Relaxed structures: Im-3m Ta(110) on Pnma Ni2Si(101)

8 cells of Ta(110) on 2 of Ni2Si(101), with [3-31] along [010]; the film is strained by +4.3% and −1.2% in the plane and −1.5% along its normal. The learned potential PET-MAD placed the film on the substrate, for up to three pairs of terminations. DFT then relaxed up to 6 Å on each side of the interface, with the rest of the substrate held and the rest of the film rigid, and the same atoms of each slab alone.

The strained slab of Im-3m Ta(110) alone (Ta40), relaxed in r2SCAN+rVV10:
40
Lattice="7.396 0 0 0 8.5488 0 0 0 22.4" pbc="T T F"
Ta 6.957 0.408 6.698
Ta 2.335 1.477 6.698
Ta 5.107 2.545 6.698
Ta 0.484 3.614 6.698
Ta 3.258 4.683 6.698
Ta 6.032 5.752 6.698
Ta 1.409 6.82 6.698
Ta 4.182 7.888 6.698
Ta 4.646 0.943 8.903
Ta 0.023 2.011 8.903
Ta 2.797 3.08 8.903
Ta 5.57 4.148 8.903
Ta 0.947 5.217 8.903
Ta 3.721 6.286 8.903
Ta 6.495 7.354 8.903
Ta 1.872 8.423 8.903
Ta 6.956 0.408 11.201
Ta 2.333 1.477 11.201
Ta 5.107 2.546 11.201
Ta 0.485 3.614 11.201
Ta 3.258 4.683 11.201
Ta 6.032 5.751 11.201
Ta 1.409 6.82 11.201
Ta 4.183 7.889 11.201
Ta 4.645 0.941 13.534
Ta 0.022 2.01 13.534
Ta 2.796 3.079 13.534
Ta 5.569 4.147 13.534
Ta 0.947 5.216 13.534
Ta 3.72 6.284 13.534
Ta 6.494 7.353 13.534
Ta 1.871 8.422 13.534
Ta 6.958 0.404 15.7
Ta 2.336 1.472 15.7
Ta 5.109 2.541 15.7
Ta 0.487 3.609 15.7
Ta 3.26 4.678 15.7
Ta 6.034 5.747 15.7
Ta 1.411 6.815 15.7
Ta 4.185 7.884 15.7

The interface (Ni48Si24Ta40), relaxed in r2SCAN+rVV10:
112
Lattice="7.396 0 0 0 8.5488 0 0 0 35.84" pbc="T T F"
Si 0.926 2.954 7.024
Si 4.624 2.954 7.024
Ni 2.775 1.335 7.306
Ni 6.473 1.335 7.306
Ni 0.925 5.243 7.622
Ni 4.623 5.243 7.622
Ni 2.778 7.258 7.592
Ni 6.476 7.258 7.592
Si 0.929 8.526 7.648
Si 4.627 8.526 7.648
Ni 2.774 3.58 8.16
Ni 6.472 3.58 8.16
Ni 0.924 1.874 9.058
Ni 4.622 1.874 9.058
Si 2.775 5.613 9.107
Si 6.473 5.613 9.107
Ni 0.925 6.948 9.42
Ni 4.623 6.948 9.42
Ni 2.773 0.247 9.532
Ni 6.471 0.247 9.532
Ni 0.926 4.3 9.907
Ni 4.624 4.3 9.907
Si 2.773 2.557 10.215
Si 6.471 2.557 10.215
Si 0.924 0.142 10.897
Si 4.622 0.142 10.897
Ni 2.773 6.946 11.18
Ni 6.471 6.946 11.18
Ni 0.923 2.444 11.581
Ni 4.621 2.444 11.581
Ni 2.774 4.376 11.617
Ni 6.472 4.376 11.617
Si 0.925 5.721 11.788
Si 4.623 5.721 11.788
Ni 2.773 0.786 12.084
Ni 6.471 0.786 12.084
Ni 4.628 7.713 12.928
Ni 0.924 7.687 12.957
Si 2.783 2.782 13.275
Si 6.48 2.782 13.283
Ni 0.927 4.138 13.527
Ni 4.638 4.123 13.509
Ni 2.872 6.043 13.541
Ni 6.373 6.032 13.543
Ni 0.931 1.54 13.871
Ni 4.636 1.482 13.86
Si 2.805 8.334 14.157
Si 6.451 8.333 14.171
Si 0.923 6.068 14.762
Ni 2.832 4.158 15.227
Si 4.6 5.763 15.214
Ni 6.418 4.123 15.282
Ni 0.9 8.291 15.498
Ni 2.832 1.452 15.689
Ni 6.485 1.478 15.742
Si 4.627 2.79 15.703
Ni 4.662 8.264 15.665
Si 0.972 2.732 15.819
Ni 6.483 6.655 16.006
Ni 2.738 6.797 16.002
Ni 0.912 4.88 16.615
Ni 4.56 4.312 17.327
Si 3.208 0.152 17.581
Ni 1.118 0.976 17.55
Ni 2.45 3.16 17.561
Si 6.332 8.483 17.568
Ni 7.082 2.994 17.703
Ni 0.809 7.052 17.715
Ni 4.843 1.819 17.752
Si 2.642 5.495 17.808
Ni 4.612 6.807 17.786
Si 6.479 5.209 17.885
Ta 1.042 4.443 19.648
Ta 4.755 0.136 19.837
Ta 0.029 1.246 19.762
Ta 2.844 2.146 19.762
Ta 5.617 3.321 19.805
Ta 2.107 7.592 19.776
Ta 3.985 5.437 19.93
Ta 6.674 6.704 19.916
Ta 0.608 2.841 22.029
Ta 1.532 5.999 22.048
Ta 2.426 0.671 22.082
Ta 5.216 1.736 22.108
Ta 3.36 3.846 22.082
Ta 6.147 4.946 22.113
Ta 4.315 7.105 22.132
Ta 7.106 8.196 22.131
Ta 4.775 0.138 24.378
Ta 0.153 1.207 24.378
Ta 2.926 2.276 24.378
Ta 5.7 3.344 24.378
Ta 1.077 4.413 24.378
Ta 3.851 5.481 24.378
Ta 6.624 6.55 24.378
Ta 2.002 7.619 24.378
Ta 2.464 0.671 26.711
Ta 5.237 1.74 26.711
Ta 0.615 2.808 26.711
Ta 3.389 3.877 26.711
Ta 6.162 4.946 26.711
Ta 1.54 6.014 26.711
Ta 4.313 7.083 26.711
Ta 7.087 8.152 26.711
Ta 4.778 0.133 28.877
Ta 0.155 1.202 28.877
Ta 2.929 2.271 28.877
Ta 5.702 3.339 28.877
Ta 1.08 4.408 28.877
Ta 3.853 5.476 28.877
Ta 6.627 6.545 28.877
Ta 2.004 7.614 28.877

The interface (Ni48Si24Ta40), relaxed in r2SCAN+rVV10:
112
Lattice="7.396 0 0 0 8.5488 0 0 0 35.84" pbc="T T F"
Ni 2.773 3.513 6.832
Ni 6.471 3.513 6.832
Ni 0.926 1.841 7.503
Ni 4.625 1.841 7.503
Si 2.774 5.562 7.792
Si 6.472 5.562 7.792
Ni 2.775 0.141 7.901
Ni 6.473 0.141 7.901
Ni 0.925 6.814 8.006
Ni 4.623 6.814 8.006
Ni 0.924 4.253 8.268
Ni 4.622 4.253 8.268
Si 2.776 2.387 8.67
Si 6.474 2.387 8.67
Si 0.926 0.18 9.224
Si 4.624 0.18 9.224
Ni 2.773 6.994 9.699
Ni 6.471 6.994 9.699
Ni 0.925 2.462 10.045
Ni 4.623 2.462 10.045
Ni 2.774 4.328 10.022
Ni 6.472 4.328 10.022
Si 0.926 5.694 10.182
Si 4.624 5.694 10.182
Ni 2.775 0.793 10.531
Ni 6.473 0.793 10.531
Ni 0.924 7.696 11.362
Ni 4.622 7.696 11.362
Si 2.774 2.76 11.721
Si 6.472 2.76 11.721
Ni 0.925 4.123 11.885
Ni 4.623 4.123 11.885
Ni 2.772 6.021 11.961
Ni 6.47 6.021 11.961
Ni 0.924 1.52 12.309
Ni 4.622 1.52 12.309
Si 2.773 8.341 12.586
Si 6.471 8.341 12.586
Si 0.931 5.915 13.338
Si 4.61 5.9 13.349
Ni 2.771 4.149 13.631
Ni 6.465 4.152 13.617
Ni 0.929 8.227 13.983
Ni 4.619 8.203 13.976
Ni 6.477 1.533 14.086
Ni 2.775 1.552 14.066
Si 0.922 2.886 14.28
Si 4.631 2.875 14.275
Ni 6.466 6.56 14.513
Ni 2.768 6.562 14.563
Ni 4.584 4.845 15.397
Ni 0.907 4.904 15.384
Si 2.769 0.001 15.758
Si 6.485 8.49 15.763
Ni 6.528 3.26 15.925
Ni 0.893 1.343 16.038
Ni 4.665 1.271 15.966
Ni 2.723 3.208 15.962
Ni 4.604 7.216 16.284
Ni 0.947 7.287 16.266
Si 2.72 5.453 16.636
Si 6.422 5.507 16.573
Si 4.658 3.13 17.31
Si 1.066 3.22 17.639
Ni 2.822 1.493 17.747
Ni 6.526 1.891 17.934
Ni 4.579 5.275 17.937
Ni 0.825 5.509 17.942
Ni 6.479 7.302 17.986
Si 0.904 0.197 18.137
Si 4.69 0.15 18.064
Ni 2.748 7.216 18.066
Ta 6.946 4.057 19.845
Ta 4.245 2.908 19.875
Ta 2.445 5.056 19.934
Ta 1.401 1.987 20.043
Ta 6.156 0.727 20.124
Ta 5.121 6.324 20.066
Ta 0.61 7.098 20.124
Ta 3.224 8.469 20.178
Ta 4.631 4.567 22.24
Ta 3.771 1.43 22.342
Ta 6.528 2.507 22.278
Ta 1.899 3.535 22.303
Ta 0.014 5.575 22.296
Ta 2.826 6.696 22.314
Ta 0.988 0.318 22.351
Ta 5.594 7.78 22.355
Ta 6.041 0.853 24.594
Ta 1.418 1.921 24.594
Ta 4.192 2.99 24.594
Ta 6.965 4.058 24.594
Ta 2.343 5.127 24.594
Ta 5.116 6.196 24.594
Ta 0.494 7.264 24.594
Ta 3.267 8.333 24.594
Ta 0.956 0.317 26.927
Ta 3.73 1.386 26.927
Ta 6.503 2.454 26.927
Ta 1.881 3.523 26.927
Ta 4.654 4.591 26.927
Ta 0.032 5.66 26.927
Ta 2.805 6.729 26.927
Ta 5.579 7.797 26.927
Ta 6.043 0.848 29.093
Ta 1.421 1.916 29.093
Ta 4.194 2.985 29.093
Ta 6.968 4.053 29.093
Ta 2.345 5.122 29.093
Ta 5.119 6.191 29.093
Ta 0.496 7.259 29.093
Ta 3.27 8.328 29.093
